Relaxed structures: P6/mmm YB2(10-11) on Pnma LaYO3(100)

6 cells of YB2(10-11) on 2 of LaYO3(100), with [11-2-3] along [01-1]; the film is strained by +4.6% and +0.3% in the plane and −0.7% along its normal. The learned potential PET-MAD placed the film on the substrate, for up to three pairs of terminations. DFT then relaxed up to 6 Å on each side of the interface, with the rest of the substrate held and the rest of the film rigid, and the same atoms of each slab alone.

The interface (72 B, 24 La, 72 O and 60 Y atoms), relaxed in r2SCAN+rVV10:
228
Lattice="5.8676 8.4871 0 -5.8676 8.4871 0 0 0 44.8" pbc="T T F"
O -0.749 4.106 7.202
O -0.75 8.622 7.2
O 5.118 8.622 7.2
O -0.749 12.593 7.202
O -3.586 10.607 7.667
O 2.282 10.607 7.667
La -0.051 6.365 7.85
La -0.051 14.852 7.85
Y -2.766 4.144 8.062
Y -2.766 8.585 8.06
Y 3.102 8.585 8.06
Y -2.766 12.631 8.062
La 0.062 2.122 8.154
La 0.062 10.609 8.154
O -2.293 6.364 8.271
O 3.574 6.364 8.271
O 1.266 4.877 9.224
O -4.602 7.856 9.22
O 1.265 7.856 9.22
O 1.266 13.364 9.224
O -1.858 3.692 9.932
O -1.86 9.032 9.933
O 4.008 9.032 9.933
O -1.858 12.179 9.932
O 0.772 2.121 10.611
O 0.772 10.608 10.611
La -3.069 6.365 10.696
La 2.799 6.365 10.696
Y 0.031 4.232 11.016
Y -5.838 8.497 11.015
Y 0.029 8.497 11.015
Y 0.031 12.719 11.016
O -0.72 6.366 11.316
O -0.72 14.853 11.316
La -2.847 10.608 11.376
La 3.021 10.608 11.376
O 1.808 4.83 12.219
O -4.06 7.901 12.219
O 1.808 7.901 12.219
O 1.808 13.317 12.219
O -1.126 3.657 12.9
O -1.126 9.074 12.9
O 4.741 9.074 12.9
O -1.126 12.144 12.9
O -3.697 10.609 13.714
O 2.17 10.609 13.714
La 0.093 6.365 13.776
La 0.093 14.852 13.776
Y -2.934 4.244 14.078
Y 2.934 4.244 14.078
Y -2.934 8.487 14.078
Y 2.934 8.487 14.078
La -0.093 2.122 14.38
O -2.17 6.365 14.442
O 3.697 6.365 14.442
La -0.093 10.609 14.38
O 1.126 4.83 15.256
O -4.741 7.901 15.256
O 1.126 7.901 15.256
O 1.126 13.317 15.256
O -1.808 3.657 15.937
O -1.808 9.074 15.937
O 4.06 9.074 15.937
O -1.808 12.144 15.937
O 0.764 2.122 16.752
La -3.027 6.365 16.813
La 2.841 6.365 16.813
O 0.764 10.609 16.752
Y 0 0 17.116
Y 0 4.244 17.116
Y 0 8.487 17.116
Y 0 12.731 17.116
La -2.841 10.609 17.418
La 3.027 10.609 17.418
O -0.764 6.365 17.479
O -0.764 14.852 17.479
O 1.808 4.83 18.294
O -4.06 7.901 18.294
O 1.808 7.901 18.294
O 1.808 13.317 18.294
O -1.126 3.657 18.975
O -1.126 9.074 18.975
O 4.741 9.074 18.975
O -1.126 12.144 18.975
O -3.686 10.628 19.832
O 2.14 10.632 19.841
La 0.099 14.857 19.873
La 0.017 6.42 19.98
Y -2.907 4.207 20.13
Y -2.982 8.522 20.101
Y 2.936 8.534 20.076
Y -2.916 12.739 20.12
O -2.308 6.374 20.374
O 3.705 6.397 20.354
La -0.146 10.539 20.5
La -0.125 2.101 20.552
O 1.076 8.111 21.233
O 1.297 4.914 21.443
O -4.754 7.934 21.362
O 1.254 13.271 21.518
O -1.707 8.986 21.914
O -1.628 3.676 21.969
O 4.147 9.08 21.955
O -1.685 12.113 21.964
La -2.943 6.385 22.697
La 2.835 6.586 22.653
O -0.7 6.351 22.811
O 0.781 2.17 22.861
Y 0.128 4.371 23.202
Y -0.061 12.853 23.206
O -0.848 14.853 23.219
Y -0.015 8.379 23.292
Y -0.047 16.886 23.291
La -2.859 10.409 23.351
La 2.899 10.606 23.442
O 0.393 10.682 23.463
O 2.084 8.414 23.858
O -3.861 8.14 24.207
O -2.963 4.608 24.613
O 1.933 5.653 24.622
B 1.136 5.243 25.773
B 2.173 12.565 25.791
B -0.723 8.261 25.934
B 4.231 9.725 25.859
Y -2.921 6.793 26.047
Y 2.033 8.055 26.029
Y -0.021 10.848 25.956
B -2.681 11.105 25.999
Y -1.997 13.733 26.029
Y -4.815 9.509 26.147
B 0.105 15.236 26.101
Y -1.017 3.852 26.235
B 0.686 13.588 26.441
B -0.261 6.538 26.526
B 4.724 7.882 26.491
B 2.73 10.727 26.493
B 1.73 3.601 26.563
B -2.121 9.379 26.604
B 0.806 2.981 28.02
B -1.193 5.858 27.972
B 3.713 7.186 27.971
B -3.113 8.675 28
B 1.78 10.086 27.959
B -0.195 12.899 27.969
Y 1.543 5.655 28.393
Y -0.381 8.5 28.422
Y 4.492 9.889 28.39
Y 2.517 12.744 28.383
Y -2.331 11.33 28.461
Y 0.611 15.579 28.464
B 0.355 11.129 28.748
B -0.657 4.027 28.794
B -2.593 6.886 28.766
B 2.3 8.306 28.771
B -4.559 9.72 28.791
B -1.606 13.961 28.761
B 0.404 0.595 30.277
B -1.548 3.421 30.279
B 3.348 4.849 30.265
B -3.491 6.249 30.27
B 1.397 7.66 30.267
B -0.551 10.491 30.27
Y 1.163 3.235 30.662
Y -0.793 6.064 30.662
Y 4.097 7.479 30.662
Y -2.749 8.893 30.662
Y 2.141 10.308 30.662
Y 0.185 13.137 30.662
B -1.026 1.642 31.055
B -2.982 4.471 31.055
B 1.908 5.886 31.055
B -4.938 7.3 31.055
B -0.048 8.715 31.055
B -2.004 11.544 31.055
B 0.993 5.243 32.549
B -0.963 8.072 32.549
B 3.927 9.487 32.549
B -2.919 10.901 32.549
B 1.971 12.316 32.549
B 0.015 15.145 32.549
Y -1.197 3.65 32.941
Y -3.153 6.479 32.941
Y 1.736 7.893 32.941
Y -5.109 9.308 32.941
Y -0.22 10.722 32.941
Y -2.175 13.551 32.941
B 1.495 3.464 33.325
B -0.461 6.293 33.325
B 4.429 7.707 33.325
B -2.416 9.122 33.325
B 2.473 10.536 33.325
B 0.517 13.365 33.325
B 0.591 2.83 34.863
B -1.365 5.659 34.863
B 3.525 7.074 34.863
B -3.321 8.488 34.863
B 1.569 9.903 34.863
B -0.387 12.732 34.863
Y 1.319 5.462 35.166
Y -0.637 8.291 35.166
Y 4.253 9.706 35.166
Y -2.593 11.12 35.166
Y 2.297 12.535 35.166
Y 0.341 15.364 35.166
B -0.839 3.893 35.62
B -2.795 6.722 35.62
B 2.095 8.136 35.62
B -4.751 9.551 35.62
B 0.139 10.965 35.62
B -1.817 13.794 35.62
B 0.122 0.363 37.105
B -1.834 3.192 37.105
B 3.056 4.607 37.105
B -3.789 6.022 37.105
B 1.1 7.436 37.105
B -0.856 10.265 37.105
Y 0.861 3.02 37.61
B 1.621 5.676 37.603
Y -1.095 5.849 37.61
Y 3.795 7.264 37.61
B -0.334 8.505 37.603
Y -3.05 8.678 37.61
B 4.555 9.92 37.603
Y 1.839 10.093 37.61
B -2.29 11.334 37.603
B 2.599 12.749 37.603
Y -0.117 12.922 37.61
B 0.643 15.578 37.603

The strained slab of P6/mmm YB2(10-11) alone (72 B and 36 Y atoms), relaxed in r2SCAN+rVV10:
108
Lattice="5.8676 8.4871 0 -5.8676 8.4871 0 0 0 25.6" pbc="T T F"
Y -0.861 3.83 7.015
B 1.304 5.419 7.022
Y -2.816 6.66 7.015
Y 2.073 8.074 7.015
B -0.652 8.248 7.022
Y -4.772 9.489 7.015
B 4.238 9.662 7.022
Y 0.117 10.903 7.015
B -2.608 11.077 7.022
B 2.282 12.491 7.022
Y -1.839 13.732 7.015
B 0.326 15.32 7.022
B 1.846 3.669 7.522
B -0.11 6.498 7.522
B 4.78 7.912 7.522
B -2.065 9.327 7.522
B 2.824 10.742 7.522
B 0.868 13.571 7.522
B 0.866 2.974 8.991
B -1.091 5.803 8.991
B 3.799 7.218 8.991
B -3.047 8.633 8.991
B 1.843 10.047 8.991
B -0.113 12.876 8.991
Y 1.662 5.665 9.434
Y -0.294 8.494 9.434
Y 4.596 9.909 9.434
Y -2.25 11.323 9.434
Y 2.64 12.738 9.434
Y 0.684 15.567 9.434
B -0.555 4.053 9.758
B -2.511 6.882 9.758
B 2.379 8.297 9.758
B -4.467 9.711 9.758
B 0.423 11.126 9.758
B -1.533 13.955 9.758
B -1.458 3.416 11.276
B -3.413 6.245 11.276
B 1.476 7.659 11.276
B -5.369 9.073 11.276
B -0.479 10.488 11.276
B -2.435 13.317 11.276
Y 1.244 3.234 11.66
Y -0.712 6.063 11.66
Y 4.177 7.478 11.66
Y -2.668 8.892 11.66
Y 2.221 10.307 11.66
Y 0.265 13.136 11.66
B -0.946 1.641 12.053
B -2.902 4.47 12.053
B 1.988 5.885 12.053
B -4.857 7.299 12.053
B 0.032 8.714 12.053
B -1.924 11.543 12.053
B 1.073 5.242 13.547
B -0.883 8.072 13.547
B 4.007 9.486 13.547
B -2.838 10.9 13.547
B 2.051 12.315 13.547
B 0.095 15.144 13.547
Y -1.117 3.649 13.939
Y -3.073 6.478 13.939
Y 1.817 7.892 13.939
Y -5.029 9.307 13.939
Y -0.139 10.721 13.939
Y -2.095 13.55 13.939
B 1.576 3.463 14.323
B -0.38 6.292 14.323
B 4.509 7.706 14.323
B -2.336 9.121 14.323
B 2.553 10.535 14.323
B 0.598 13.364 14.323
B 0.671 2.829 15.861
B -1.285 5.658 15.861
B 3.605 7.073 15.861
B -3.241 8.487 15.861
B 1.649 9.902 15.861
B -0.307 12.731 15.861
Y 1.399 5.462 16.164
Y -0.557 8.291 16.164
Y 4.333 9.705 16.164
Y -2.512 11.12 16.164
Y 2.377 12.534 16.164
Y 0.421 15.363 16.164
B -0.759 3.892 16.618
B -2.714 6.721 16.618
B 2.175 8.135 16.618
B -4.67 9.55 16.618
B 0.219 10.964 16.618
B -1.737 13.794 16.618
B 0.203 0.363 18.103
B -1.753 3.192 18.103
B 3.136 4.606 18.103
B -3.709 6.021 18.103
B 1.181 7.435 18.103
B -0.775 10.264 18.103
Y 0.942 3.02 18.608
B 1.702 5.675 18.601
Y -1.014 5.849 18.608
Y 3.876 7.263 18.608
B -0.254 8.504 18.601
Y -2.97 8.678 18.608
B 4.636 9.919 18.601
Y 1.92 10.092 18.608
B -2.21 11.333 18.601
B 2.68 12.748 18.601
Y -0.036 12.921 18.608
B 0.724 15.577 18.601
